Relaxed structures from a DFT study of atomic F adsorbed on bare Cu(100)

They can include metastable forms and reference structures, such as a clean host or a free molecule. Learned potentials proposed many of the starting structures, and made any amorphous part.

A slab (Cu64F), relaxed in r2SCAN+rVV10 with the first 32 atoms held:
65
Lattice="10.07 0 0 0 10.07 0 0 0 22" pbc="T T F"
Cu 1.259 1.259 5
Cu 3.776 1.259 5
Cu 6.294 1.259 5
Cu 8.811 1.259 5
Cu 1.259 3.776 5
Cu 3.776 3.776 5
Cu 6.294 3.776 5
Cu 8.811 3.776 5
Cu 1.259 6.294 5
Cu 3.776 6.294 5
Cu 6.294 6.294 5
Cu 8.811 6.294 5
Cu 1.259 8.811 5
Cu 3.776 8.811 5
Cu 6.294 8.811 5
Cu 8.811 8.811 5
Cu 0 0 6.78
Cu 2.518 0 6.78
Cu 5.035 0 6.78
Cu 7.553 0 6.78
Cu 0 2.518 6.78
Cu 2.518 2.518 6.78
Cu 5.035 2.518 6.78
Cu 7.553 2.518 6.78
Cu 0 5.035 6.78
Cu 2.518 5.035 6.78
Cu 5.035 5.035 6.78
Cu 7.553 5.035 6.78
Cu 0 7.553 6.78
Cu 2.518 7.553 6.78
Cu 5.035 7.553 6.78
Cu 7.553 7.553 6.78
Cu 1.258 1.252 8.567
Cu 3.789 1.276 8.592
Cu 6.281 1.276 8.592
Cu 8.812 1.252 8.567
Cu 1.263 3.776 8.567
Cu 3.791 3.776 8.595
Cu 6.28 3.776 8.595
Cu 8.807 3.776 8.567
Cu 1.258 6.301 8.567
Cu 3.789 6.277 8.592
Cu 6.281 6.277 8.592
Cu 8.812 6.301 8.567
Cu 1.258 8.812 8.575
Cu 3.77 8.812 8.562
Cu 6.301 8.812 8.561
Cu 8.813 8.811 8.575
Cu 0 0.002 10.312
Cu 0 2.519 10.304
Cu 2.479 2.506 10.298
Cu 7.592 2.506 10.298
Cu 0 5.034 10.304
Cu 2.478 5.047 10.298
Cu 7.592 5.047 10.298
Cu 0 7.551 10.312
Cu 2.52 7.556 10.307
Cu 5.035 7.579 10.3
Cu 7.55 7.556 10.307
Cu 5.035 10.045 10.3
Cu 2.52 10.067 10.307
Cu 7.55 10.067 10.307
Cu 5.035 2.442 10.413
Cu 5.035 5.111 10.413
F 5.032 3.777 11.826

A slab (Cu64F), relaxed in rev-vdW-DF2 with the first 32 atoms held:
65
Lattice="10.204 0 0 0 10.204 0 0 0 22.2926" pbc="T T F"
Cu 1.276 1.276 5.067
Cu 3.826 1.276 5.067
Cu 6.378 1.276 5.067
Cu 8.928 1.276 5.067
Cu 1.276 3.826 5.067
Cu 3.826 3.826 5.067
Cu 6.378 3.826 5.067
Cu 8.928 3.826 5.067
Cu 1.276 6.378 5.067
Cu 3.826 6.378 5.067
Cu 6.378 6.378 5.067
Cu 8.928 6.378 5.067
Cu 1.276 8.928 5.067
Cu 3.826 8.928 5.067
Cu 6.378 8.928 5.067
Cu 8.928 8.928 5.067
Cu 0 0 6.87
Cu 2.551 0 6.87
Cu 5.102 0 6.87
Cu 7.653 0 6.87
Cu 0 2.551 6.87
Cu 2.551 2.551 6.87
Cu 5.102 2.551 6.87
Cu 7.653 2.551 6.87
Cu 0 5.102 6.87
Cu 2.551 5.102 6.87
Cu 5.102 5.102 6.87
Cu 7.653 5.102 6.87
Cu 0 7.653 6.87
Cu 2.551 7.653 6.87
Cu 5.102 7.653 6.87
Cu 7.653 7.653 6.87
Cu 1.276 1.283 8.673
Cu 3.844 1.263 8.704
Cu 6.378 1.261 8.707
Cu 8.912 1.263 8.704
Cu 1.276 3.828 8.687
Cu 3.82 3.827 8.679
Cu 6.378 3.823 8.678
Cu 8.936 3.828 8.679
Cu 1.276 6.376 8.686
Cu 3.82 6.377 8.678
Cu 6.378 6.381 8.678
Cu 8.936 6.377 8.678
Cu 1.276 8.922 8.673
Cu 3.844 8.942 8.705
Cu 6.378 8.943 8.707
Cu 8.912 8.942 8.704
Cu 0.026 -0.001 10.435
Cu 2.524 0.001 10.435
Cu 0.004 2.547 10.442
Cu 2.549 2.551 10.443
Cu 5.092 2.59 10.432
Cu 7.666 2.591 10.432
Cu -0.001 5.101 10.448
Cu 2.553 5.103 10.448
Cu 5.103 5.101 10.44
Cu 7.653 5.103 10.44
Cu 5.091 7.612 10.432
Cu 7.665 7.614 10.432
Cu 0.003 7.654 10.443
Cu 2.548 7.656 10.443
Cu 5.024 -0.001 10.549
Cu 7.731 0.001 10.549
F 6.379 -0.001 11.977

A slab (Cu64F), relaxed in vdW-DF2 with the first 32 atoms held:
65
Lattice="10.6168 0 0 0 10.6168 0 0 0 23.1946" pbc="T T F"
Cu 1.327 1.327 5.271
Cu 3.981 1.327 5.271
Cu 6.636 1.327 5.271
Cu 9.289 1.327 5.271
Cu 1.327 3.981 5.271
Cu 3.981 3.981 5.271
Cu 6.636 3.981 5.271
Cu 9.289 3.981 5.271
Cu 1.327 6.636 5.271
Cu 3.981 6.636 5.271
Cu 6.636 6.636 5.271
Cu 9.289 6.636 5.271
Cu 1.327 9.289 5.271
Cu 3.981 9.289 5.271
Cu 6.636 9.289 5.271
Cu 9.289 9.289 5.271
Cu 0 0 7.148
Cu 2.655 0 7.148
Cu 5.308 0 7.148
Cu 7.963 0 7.148
Cu 0 2.655 7.148
Cu 2.655 2.655 7.148
Cu 5.308 2.655 7.148
Cu 7.963 2.655 7.148
Cu 0 5.308 7.148
Cu 2.655 5.308 7.148
Cu 5.308 5.308 7.148
Cu 7.963 5.308 7.148
Cu 0 7.963 7.148
Cu 2.655 7.963 7.148
Cu 5.308 7.963 7.148
Cu 7.963 7.963 7.148
Cu 1.327 1.338 9.013
Cu 1.327 3.984 9.033
Cu 3.971 3.982 9.02
Cu 6.636 3.978 9.019
Cu 9.302 3.983 9.02
Cu 1.327 6.633 9.032
Cu 3.97 6.634 9.02
Cu 6.636 6.639 9.019
Cu 9.301 6.634 9.02
Cu 1.327 9.28 9.013
Cu 4.005 1.31 9.057
Cu 6.636 1.307 9.061
Cu 9.267 1.31 9.057
Cu 4.005 9.307 9.058
Cu 6.636 9.31 9.061
Cu 9.267 9.307 9.057
Cu 0.038 -0.001 10.842
Cu 2.614 0.001 10.842
Cu 0.005 2.653 10.85
Cu 5.295 2.707 10.831
Cu 7.979 2.708 10.831
Cu 5.307 5.308 10.845
Cu 7.965 5.31 10.845
Cu 5.294 7.908 10.831
Cu 7.978 7.91 10.831
Cu 2.651 2.656 10.851
Cu 0 5.308 10.856
Cu 2.656 5.31 10.856
Cu 0.004 7.962 10.85
Cu 2.65 7.964 10.85
Cu 5.172 -0.001 10.987
Cu 8.099 0.001 10.987
F 6.637 -0.001 12.367

A slab (Cu64F), relaxed in RPBE with the first 32 atoms held:
65
Lattice="10.3882 0 0 0 10.3882 0 0 0 22.6952" pbc="T T F"
Cu 1.299 1.299 5.158
Cu 3.895 1.299 5.158
Cu 6.493 1.299 5.158
Cu 9.089 1.299 5.158
Cu 1.299 3.895 5.158
Cu 3.895 3.895 5.158
Cu 6.493 3.895 5.158
Cu 9.089 3.895 5.158
Cu 1.299 6.493 5.158
Cu 3.895 6.493 5.158
Cu 6.493 6.493 5.158
Cu 9.089 6.493 5.158
Cu 1.299 9.089 5.158
Cu 3.895 9.089 5.158
Cu 6.493 9.089 5.158
Cu 9.089 9.089 5.158
Cu 0 0 6.994
Cu 2.598 0 6.994
Cu 5.194 0 6.994
Cu 7.792 0 6.994
Cu 0 2.598 6.994
Cu 2.598 2.598 6.994
Cu 5.194 2.598 6.994
Cu 7.792 2.598 6.994
Cu 0 5.194 6.994
Cu 2.598 5.194 6.994
Cu 5.194 5.194 6.994
Cu 7.792 5.194 6.994
Cu 0 7.792 6.994
Cu 2.598 7.792 6.994
Cu 5.194 7.792 6.994
Cu 7.792 7.792 6.994
Cu 1.299 1.305 8.825
Cu 1.299 3.897 8.839
Cu 3.888 3.896 8.83
Cu 6.493 3.892 8.828
Cu 9.099 3.897 8.83
Cu 1.299 6.491 8.839
Cu 3.887 6.492 8.829
Cu 6.493 6.496 8.828
Cu 9.098 6.492 8.829
Cu 1.299 9.083 8.826
Cu 3.916 1.283 8.86
Cu 6.493 1.284 8.858
Cu 9.069 1.283 8.86
Cu 3.916 9.106 8.861
Cu 6.493 9.105 8.858
Cu 9.069 9.106 8.86
Cu 0.024 -0.001 10.608
Cu 2.572 0.001 10.608
Cu 0.004 2.594 10.614
Cu 2.594 2.597 10.615
Cu 5.183 2.641 10.601
Cu 7.805 2.642 10.601
Cu -0.001 5.193 10.62
Cu 2.599 5.195 10.62
Cu 5.195 5.193 10.61
Cu 7.791 5.195 10.61
Cu 5.182 7.746 10.601
Cu 7.804 7.748 10.601
Cu 0.003 7.792 10.615
Cu 2.593 7.794 10.615
Cu 5.125 -0.001 10.735
Cu 7.86 0.001 10.735
F 6.494 -0.001 12.203
